Relaxed structures from a DFT study of these cases, among others:
- gaseous AlF(CH3)2
- the reaction Al(CH3)* + F* + CH4(g) → Al(CH3)2* + HF(g) at a top Al atom (originally bonded to 3 F and 3 O) on fluorinated α-Al2O3(0001), with 10.2 F per nm²
- the reaction Al(CH3)2* + F* → Al vacancy + AlF(CH3)2(g) at a top Al atom (originally bonded to 3 F and 3 O) on fluorinated α-Al2O3(0001), with 10.2 F per nm²
- the reaction Al* + 3 F* → Al vacancy + AlF3(g) at a top Al atom (originally bonded to 3 F and 3 O) on fluorinated α-Al2O3(0001), with 10.2 F per nm²
- the reaction Al* + 3 F* + 2 CH4(g) → Al vacancy + AlF(CH3)2(g) + 2 HF(g) at a top Al atom (originally bonded to 3 F and 3 O) on fluorinated α-Al2O3(0001), with 10.2 F per nm²
- the reaction Al(CH3)* + F* + Al(CH3)3(g) → Al(CH3)2* + AlF(CH3)2(g) at a top Al atom (originally bonded to 3 F and 3 O) on fluorinated α-Al2O3(0001), with 10.2 F per nm²
- the reaction Al* + 3 F* + 2 Al(CH3)3(g) → Al vacancy + 3 AlF(CH3)2(g) at a top Al atom (originally bonded to 3 F and 3 O) on fluorinated α-Al2O3(0001), with 10.2 F per nm²
- a top Al atom (originally bonded to 3 F and 3 O) carrying 1 CH3 (the surface has 1 F fewer) on fluorinated α-Al2O3(0001), with 10.2 F per nm²

They can include metastable forms and reference structures, such as a clean host or a free molecule. Learned potentials proposed many of the starting structures, and made any amorphous part.

A slab (Al56C2F26H6O70), relaxed in r2SCAN+rVV10 with the first 42 atoms held:
160
Lattice="12.5758 0 0 -6.2879 10.891 0 0 0 30" pbc="T T F"
F 8.126 1.446 6.001
F 3.639 3.002 6.001
F -0.848 4.56 6
F 7.23 6.113 6.001
F 2.74 7.672 6
F -1.755 9.225 6
F 6.331 10.783 6
Al 0.031 0.167 7.603
Al 8.114 1.724 7.604
Al 3.624 3.28 7.603
Al -0.867 4.836 7.604
Al 7.217 6.391 7.604
Al 2.726 7.947 7.604
Al -1.766 9.503 7.603
F 8.436 0.029 8.319
F 3.944 1.584 8.319
F -0.547 3.14 8.318
F 7.538 4.697 8.318
F 3.046 6.253 8.318
F -1.445 7.808 8.318
F 6.639 9.364 8.318
O 11.106 0.622 8.385
O 1.325 1.072 8.357
O 6.614 2.178 8.385
O 9.409 2.628 8.357
O 2.123 3.734 8.385
O 4.918 4.184 8.357
O -2.368 5.29 8.385
O 0.427 5.74 8.357
O 5.716 6.846 8.385
O -4.065 7.295 8.357
O 1.225 8.402 8.385
O 4.02 8.852 8.357
O -3.267 9.957 8.384
O -0.472 10.407 8.357
Al 5.508 1.033 9.221
Al 1.017 2.589 9.221
Al 9.102 4.145 9.221
Al 4.61 5.701 9.221
Al 0.118 7.257 9.221
Al -4.372 8.813 9.221
Al 3.712 10.369 9.221
Al 2.659 0.476 9.543
Al 10.75 2.027 9.546
Al 1.765 5.131 9.542
Al -2.731 6.688 9.542
Al 5.37 8.254 9.536
Al 0.869 9.812 9.535
Al 6.253 3.58 9.55
O 4.294 0.117 10.458
O 6.817 0.522 10.489
O 9.612 0.9 10.465
O -0.207 1.675 10.458
O 2.326 2.089 10.476
O 5.119 2.457 10.482
O 7.875 3.227 10.468
O 10.402 3.643 10.489
O 0.624 4.02 10.475
O 3.388 4.786 10.463
O 5.918 5.199 10.485
O 8.715 5.566 10.478
O -1.098 6.327 10.476
O 1.42 6.754 10.494
O 4.232 7.133 10.467
O 6.992 7.882 10.461
O -3.058 8.294 10.478
O -0.267 8.683 10.478
O 2.495 9.436 10.47
O 5.013 9.861 10.489
O -4.76 10.233 10.459
Al 0.019 0.023 11.316
Al 8.096 1.579 11.3
Al 3.592 3.122 11.319
Al -0.893 4.658 11.311
Al 7.203 6.229 11.306
Al 2.727 7.784 11.264
Al -1.8 9.359 11.262
Al 5.353 1.068 11.844
Al 0.868 2.593 11.828
Al 8.96 4.147 11.84
Al 4.498 5.684 11.812
Al -0.019 7.233 11.801
Al -4.503 8.812 11.813
Al 3.628 10.387 11.806
O 8.384 0.118 12.615
O 11.189 0.497 12.641
O 1.101 0.959 12.611
O 9.191 2.502 12.635
O 2.18 3.616 12.626
O 4.699 4.051 12.625
O 2.977 6.373 12.631
O 5.764 6.741 12.627
O 8.301 7.153 12.649
O 1.273 8.293 12.647
O 6.557 9.465 12.599
O -3.182 9.839 12.582
O 3.845 1.665 12.677
O 6.689 2.027 12.664
O -0.639 3.245 12.678
O 7.448 4.8 12.681
O -2.313 5.196 12.66
O 0.214 5.603 12.673
O -1.495 7.902 12.674
O 3.777 8.734 12.704
O -0.706 10.277 12.656
Al 0.915 9.924 13.367
Al 1.863 5.199 13.546
Al 2.626 0.545 13.647
Al -2.675 6.794 13.597
Al 5.478 8.359 13.564
Al 10.772 2.059 13.7
Al 6.284 3.643 13.667
Al -1.936 9.334 13.837
Al 12.575 0 13.933
Al 8.075 1.599 13.908
Al 3.548 3.085 13.927
Al -0.997 4.648 13.9
Al 7.08 6.231 13.902
Al 2.626 7.77 13.853
F 6.954 0.331 14.639
F 5.086 2.726 14.739
O 3.176 4.65 14.742
O 1.524 6.641 14.709
O 6.783 7.759 14.741
O -2.982 8.209 14.742
O 5.106 9.738 14.742
O -4.759 10.408 14.724
F -2.21 10.816 14.715
O 9.546 1.068 14.803
O -0.393 1.522 14.796
O 2.413 2.005 14.768
O 7.665 3.08 14.792
O 10.477 3.568 14.778
F 0.577 4.13 14.825
O 5.978 5.133 14.775
F 8.666 5.686 14.827
O -1.285 6.183 14.836
F 4.126 7.259 14.825
F -0.358 8.831 14.814
O 2.187 9.289 14.898
Al 0.025 7.139 15.358
Al -4.53 8.808 15.427
Al 3.646 10.377 15.357
Al 0.91 2.409 15.526
Al 8.961 3.973 15.526
Al 4.459 5.544 15.504
Al 1.472 9.553 16.598
F 0.686 7.902 16.828
F 0.849 2.702 17.14
F 4.318 5.889 17.105
F -4.526 8.803 17.08
H -0.757 10.67 17.067
F 8.949 4.192 17.152
H 6.854 0.899 17.35
H 4.46 9.728 17.304
C 3.38 9.943 17.378
C 0.256 10.749 17.467
H 3.104 9.044 17.966
H 3.27 10.798 18.045
H 0.204 10.539 18.54

A slab (Al56C2F26H6O70), relaxed in r2SCAN+rVV10 with the first 42 atoms held:
160
Lattice="12.5758 0 0 -6.2879 10.891 0 0 0 30" pbc="T T F"
F 8.126 1.446 6.001
F 3.639 3.002 6.001
F -0.848 4.56 6
F 7.23 6.113 6.001
F 2.74 7.672 6
F -1.755 9.225 6
F 6.331 10.783 6
Al 0.031 0.167 7.603
Al 8.114 1.724 7.604
Al 3.624 3.28 7.603
Al -0.867 4.836 7.604
Al 7.217 6.391 7.604
Al 2.726 7.947 7.604
Al -1.766 9.503 7.603
F 8.436 0.029 8.319
F 3.944 1.584 8.319
F -0.547 3.14 8.318
F 7.538 4.697 8.318
F 3.046 6.253 8.318
F -1.445 7.808 8.318
F 6.639 9.364 8.318
O 11.106 0.622 8.385
O 1.325 1.072 8.357
O 6.614 2.178 8.385
O 9.409 2.628 8.357
O 2.123 3.734 8.385
O 4.918 4.184 8.357
O -2.368 5.29 8.385
O 0.427 5.74 8.357
O 5.716 6.846 8.385
O -4.065 7.295 8.357
O 1.225 8.402 8.385
O 4.02 8.852 8.357
O -3.267 9.957 8.384
O -0.472 10.407 8.357
Al 5.508 1.033 9.221
Al 1.017 2.589 9.221
Al 9.102 4.145 9.221
Al 4.61 5.701 9.221
Al 0.118 7.257 9.221
Al -4.372 8.813 9.221
Al 3.712 10.369 9.221
Al 2.663 0.472 9.54
Al 10.747 2.03 9.54
Al 6.256 3.579 9.545
Al -2.723 6.691 9.537
Al 5.356 8.247 9.539
Al 0.873 9.81 9.542
Al 1.755 5.135 9.551
O 4.292 0.115 10.485
O 6.809 0.531 10.491
O 9.612 0.9 10.456
O -0.204 1.674 10.452
O 2.333 2.077 10.483
O 5.114 2.455 10.485
O 7.874 3.224 10.461
O 10.408 3.647 10.485
O 0.62 4.011 10.478
O 3.387 4.772 10.483
O 5.908 5.185 10.496
O 8.716 5.571 10.459
O -1.1 6.341 10.462
O 1.428 6.754 10.486
O 4.22 7.116 10.472
O 6.987 7.882 10.46
O -3.064 8.306 10.484
O -0.264 8.689 10.474
O 2.496 9.44 10.464
O 5.02 9.854 10.473
O -4.757 10.234 10.458
Al 0.011 0.018 11.263
Al 8.109 1.571 11.297
Al 3.594 3.115 11.29
Al -0.891 4.686 11.329
Al 7.205 6.231 11.286
Al 2.712 7.785 11.302
Al -1.779 9.344 11.287
Al 5.378 1.034 11.848
Al 0.826 2.598 11.841
Al 9.002 4.146 11.81
Al 4.459 5.692 11.835
Al -0.007 7.251 11.814
Al -4.49 8.801 11.804
Al 3.589 10.372 11.809
O 8.347 0.132 12.608
O 11.179 0.501 12.588
O 1.112 0.947 12.61
O 9.17 2.514 12.622
O 2.139 3.616 12.634
O 7.482 4.829 12.624
O -2.313 5.194 12.637
O 0.201 5.623 12.631
O 5.765 6.723 12.628
O 8.297 7.158 12.645
O -1.512 7.927 12.646
O 1.283 8.294 12.635
O 3.798 8.699 12.642
O 6.576 9.453 12.61
O -3.194 9.845 12.613
O 3.876 1.682 12.745
O 6.652 2.054 12.666
O -0.661 3.239 12.689
O 4.689 4.005 12.682
O 2.958 6.347 12.684
O -0.685 10.279 12.698
Al 6.377 3.706 13.489
Al 0.968 9.892 13.535
Al 2.675 0.509 13.561
Al -2.655 6.796 13.586
Al 5.438 8.333 13.551
Al 10.766 2.085 13.729
Al 1.762 5.241 13.655
Al 6.177 10.846 13.811
Al 8.062 1.581 13.904
Al 3.343 3.117 13.87
Al -0.987 4.662 13.937
Al 7.089 6.242 13.894
Al 2.605 7.801 13.909
Al -1.871 9.316 13.874
F 6.94 0.391 14.677
O 7.586 3.083 14.748
F 0.576 4.299 14.75
O 5.965 5.065 14.707
O 6.774 7.759 14.745
O -3.023 8.239 14.722
O 5.073 9.719 14.679
F -2.249 10.793 14.733
O 9.549 1.104 14.765
O -0.392 1.452 14.786
O 10.44 3.585 14.785
O 3.194 4.606 14.79
F 8.626 5.681 14.808
O -1.322 6.229 14.757
O 1.494 6.701 14.772
F 4.158 7.225 14.821
F -0.331 8.835 14.821
O 2.298 9.34 14.781
O -4.842 10.52 14.834
O 2.491 1.922 14.857
Al 3.607 10.392 15.336
Al -4.547 8.795 15.434
Al 8.903 3.964 15.509
Al 4.481 5.541 15.495
Al -0.031 7.117 15.517
Al 1.093 1.27 15.645
F 4.12 10.629 17.005
F 8.78 4.225 17.119
F 4.486 5.762 17.115
F -0.05 7.367 17.133
F -4.562 8.963 17.074
F 0.63 0.963 17.269
H -1.541 2.938 17.628
Al 11.582 0.52 18.226
C 10.919 2.305 18.513
H 9.861 2.348 18.782
H 6.261 9.141 18.827
H -1.107 2.797 19.321
C 5.807 9.964 19.382
H 4.945 9.564 19.924
H 6.537 10.285 20.13

A slab (Al56C2F26H6O70), relaxed in r2SCAN+rVV10 with the first 42 atoms held:
160
Lattice="12.5758 0 0 -6.2879 10.891 0 0 0 30" pbc="T T F"
F 8.126 1.446 6.001
F 3.639 3.002 6.001
F -0.848 4.56 6
F 7.23 6.113 6.001
F 2.74 7.672 6
F -1.755 9.225 6
F 6.331 10.783 6
Al 0.031 0.167 7.603
Al 8.114 1.724 7.604
Al 3.624 3.28 7.603
Al -0.867 4.836 7.604
Al 7.217 6.391 7.604
Al 2.726 7.947 7.604
Al -1.766 9.503 7.603
F 8.436 0.029 8.319
F 3.944 1.584 8.319
F -0.547 3.14 8.318
F 7.538 4.697 8.318
F 3.046 6.253 8.318
F -1.445 7.808 8.318
F 6.639 9.364 8.318
O 11.106 0.622 8.385
O 1.325 1.072 8.357
O 6.614 2.178 8.385
O 9.409 2.628 8.357
O 2.123 3.734 8.385
O 4.918 4.184 8.357
O -2.368 5.29 8.385
O 0.427 5.74 8.357
O 5.716 6.846 8.385
O -4.065 7.295 8.357
O 1.225 8.402 8.385
O 4.02 8.852 8.357
O -3.267 9.957 8.384
O -0.472 10.407 8.357
Al 5.508 1.033 9.221
Al 1.017 2.589 9.221
Al 9.102 4.145 9.221
Al 4.61 5.701 9.221
Al 0.118 7.257 9.221
Al -4.372 8.813 9.221
Al 3.712 10.369 9.221
Al 2.669 0.48 9.543
Al 10.75 2.029 9.54
Al 1.767 5.132 9.549
Al -2.727 6.693 9.535
Al 5.356 8.248 9.538
Al 0.871 9.81 9.538
Al 6.249 3.578 9.551
O 4.295 0.106 10.473
O 6.813 0.525 10.488
O 9.618 0.907 10.468
O -0.205 1.676 10.462
O 2.325 2.083 10.488
O 5.122 2.452 10.482
O 7.881 3.227 10.467
O 10.409 3.647 10.486
O 0.622 4.009 10.483
O 3.386 4.777 10.467
O 5.917 5.196 10.479
O 8.716 5.576 10.48
O -1.113 6.337 10.467
O 1.421 6.749 10.478
O 4.224 7.121 10.464
O 6.992 7.885 10.464
O -3.065 8.305 10.488
O -0.27 8.683 10.467
O 2.499 9.442 10.454
O 5.027 9.863 10.484
O -4.753 10.238 10.469
Al 0.025 0.026 11.288
Al 8.092 1.569 11.307
Al 3.601 3.12 11.335
Al -0.892 4.681 11.295
Al 7.186 6.226 11.293
Al 2.711 7.779 11.286
Al -1.777 9.352 11.28
Al 8.95 4.159 11.818
Al 4.466 5.686 11.826
Al -0.003 7.242 11.805
Al -4.488 8.808 11.789
Al 3.596 10.362 11.797
Al 5.39 1.054 11.854
Al 0.88 2.606 11.85
O 8.378 0.147 12.598
O 11.201 0.499 12.609
O 1.08 0.96 12.647
O 9.201 2.536 12.634
O 4.701 4.055 12.63
O 0.194 5.597 12.61
O 5.77 6.746 12.624
O 1.278 8.288 12.597
O 3.799 8.703 12.619
O 6.588 9.45 12.638
O -3.192 9.835 12.631
O 3.868 1.667 12.664
O 6.706 2.048 12.666
O -0.66 3.204 12.718
O 2.189 3.602 12.656
O 7.446 4.811 12.66
O -2.323 5.144 12.682
O 2.959 6.355 12.657
O 8.309 7.174 12.675
O -1.507 7.917 12.655
O -0.667 10.276 12.691
Al 10.723 2.027 13.539
Al 5.399 8.349 13.547
Al 0.995 9.899 13.498
Al 2.681 0.563 13.567
Al 1.825 5.2 13.639
Al -2.636 6.78 13.581
Al 6.283 3.645 13.656
Al 8.08 1.588 13.937
Al -0.932 4.679 13.89
Al 7.075 6.223 13.873
Al 2.59 7.781 13.879
Al -1.83 9.34 13.866
Al 6.205 10.87 13.894
Al 3.534 3.097 13.96
F 6.98 0.387 14.678
O 9.63 1.092 14.734
F 5.104 2.731 14.73
F 0.592 4.291 14.712
O 1.483 6.683 14.735
O 2.268 9.319 14.697
O 5.067 9.735 14.686
F -2.232 10.798 14.726
O 2.49 1.929 14.795
O 7.715 3.113 14.783
O 3.194 4.65 14.78
O 6.001 5.134 14.765
F 8.68 5.708 14.768
O -1.312 6.206 14.753
F 4.163 7.244 14.794
O 6.772 7.748 14.778
O -2.966 8.236 14.77
F -0.341 8.819 14.844
O -4.811 10.513 14.793
O -0.369 1.444 14.99
O -1.986 3.545 14.985
Al -4.535 8.841 15.082
Al 3.549 10.323 15.388
Al 4.483 5.55 15.516
Al -0.016 7.113 15.502
Al 8.927 4.061 15.554
Al 1.269 1.451 15.924
Al -1.151 2.472 16.288
H 1.656 3.371 16.909
F 3.597 10.239 17.032
F 8.879 4.581 17.105
F 4.453 5.795 17.133
F -0.081 7.226 17.132
F 1.541 0.452 17.233
C 0.625 3.07 17.161
H 0.162 4.071 17.171
H 9.227 1.917 17.591
C 10.278 2.127 17.794
H 0.628 2.722 18.193
H 10.663 1.248 18.317
H 10.318 2.975 18.481

A slab (Al56C2F26H6O70), relaxed in r2SCAN+rVV10 with the first 42 atoms held:
160
Lattice="12.5758 0 0 -6.2879 10.891 0 0 0 30" pbc="T T F"
F 8.126 1.446 6.001
F 3.639 3.002 6.001
F -0.848 4.56 6
F 7.23 6.113 6.001
F 2.74 7.672 6
F -1.755 9.225 6
F 6.331 10.783 6
Al 0.031 0.167 7.603
Al 8.114 1.724 7.604
Al 3.624 3.28 7.603
Al -0.867 4.836 7.604
Al 7.217 6.391 7.604
Al 2.726 7.947 7.604
Al -1.766 9.503 7.603
F 8.436 0.029 8.319
F 3.944 1.584 8.319
F -0.547 3.14 8.318
F 7.538 4.697 8.318
F 3.046 6.253 8.318
F -1.445 7.808 8.318
F 6.639 9.364 8.318
O 11.106 0.622 8.385
O 1.325 1.072 8.357
O 6.614 2.178 8.385
O 9.409 2.628 8.357
O 2.123 3.734 8.385
O 4.918 4.184 8.357
O -2.368 5.29 8.385
O 0.427 5.74 8.357
O 5.716 6.846 8.385
O -4.065 7.295 8.357
O 1.225 8.402 8.385
O 4.02 8.852 8.357
O -3.267 9.957 8.384
O -0.472 10.407 8.357
Al 5.508 1.033 9.221
Al 1.017 2.589 9.221
Al 9.102 4.145 9.221
Al 4.61 5.701 9.221
Al 0.118 7.257 9.221
Al -4.372 8.813 9.221
Al 3.712 10.369 9.221
Al 2.673 0.48 9.54
Al 10.748 2.034 9.535
Al -2.725 6.69 9.539
Al 5.357 8.244 9.534
Al 0.869 9.808 9.541
Al 6.248 3.58 9.553
Al 1.764 5.132 9.553
O 4.296 0.105 10.48
O 6.814 0.523 10.493
O 9.612 0.902 10.463
O -0.204 1.675 10.453
O 2.327 2.084 10.491
O 5.12 2.45 10.487
O 7.878 3.227 10.46
O 10.412 3.645 10.483
O 0.624 4.012 10.484
O 3.383 4.777 10.47
O 5.913 5.196 10.475
O 8.715 5.575 10.477
O -1.107 6.34 10.471
O 1.42 6.754 10.488
O 4.222 7.123 10.468
O 6.99 7.887 10.456
O -3.061 8.31 10.484
O -0.265 8.686 10.478
O 2.496 9.439 10.463
O 5.024 9.857 10.477
O -4.75 10.238 10.461
Al 0.024 0.025 11.254
Al 8.091 1.575 11.297
Al 3.603 3.125 11.345
Al -0.892 4.684 11.32
Al 7.185 6.225 11.296
Al 2.713 7.773 11.296
Al -1.775 9.346 11.285
Al 0.893 2.609 11.838
Al 8.95 4.17 11.822
Al 4.464 5.679 11.83
Al -0.005 7.241 11.825
Al -4.48 8.802 11.777
Al 3.585 10.357 11.785
Al 5.383 1.056 11.86
O 8.386 0.142 12.632
O 11.189 0.492 12.581
O 1.081 0.948 12.629
O 9.193 2.526 12.607
O 4.695 4.052 12.636
O 7.432 4.803 12.639
O 0.204 5.602 12.634
O 5.772 6.731 12.619
O 8.305 7.185 12.647
O 1.282 8.302 12.638
O 3.795 8.705 12.631
O 6.589 9.443 12.618
O -3.201 9.839 12.639
O 3.86 1.668 12.681
O 6.7 2.048 12.673
O -0.635 3.216 12.69
O 2.187 3.601 12.664
O -2.3 5.139 12.663
O 2.957 6.358 12.668
O -1.513 7.917 12.666
O -0.667 10.287 12.708
Al 10.754 2.071 13.472
Al 5.418 8.312 13.512
Al 0.986 9.906 13.532
Al 2.675 0.567 13.569
Al -2.656 6.749 13.61
Al 6.28 3.655 13.67
Al 1.804 5.199 13.656
Al 6.203 10.847 13.827
Al 8.073 1.631 13.916
Al -0.957 4.646 13.947
Al 7.111 6.2 13.884
Al 2.597 7.778 13.897
Al -1.836 9.338 13.867
Al 3.508 3.095 13.98
F 8.694 5.746 14.646
F 7.018 0.402 14.709
O 9.655 1.123 14.722
F 5.083 2.731 14.743
O 5.094 9.693 14.655
F -2.251 10.804 14.73
O 2.421 1.938 14.809
O 7.708 3.133 14.795
F 0.587 4.277 14.752
O 3.184 4.653 14.79
O 5.992 5.138 14.764
O -1.306 6.199 14.77
O 1.489 6.692 14.761
F 4.163 7.242 14.802
O 6.77 7.742 14.759
O -2.957 8.247 14.78
F -0.316 8.841 14.831
O 2.31 9.327 14.783
O -4.841 10.512 14.815
O -0.432 1.401 14.893
O 10.536 3.469 14.9
Al -4.534 8.827 15.06
Al 3.631 10.345 15.292
Al 4.48 5.546 15.515
Al -0.022 7.108 15.514
Al 1.132 1.379 15.835
Al 8.959 3.875 15.79
Al 10.85 2.003 16.187
F 10.529 0.142 16.788
F 8.978 5.097 16.926
H 0.763 3.057 17.023
F 4.461 5.834 17.129
F -0.049 7.359 17.132
H 8.494 1.48 17.159
F 1.449 0.588 17.26
C 9.096 2.377 17.305
C -0.268 2.776 17.339
H -0.671 3.786 17.497
H 8.396 3.127 17.695
H 9.702 2.219 18.205
H -0.143 2.318 18.32
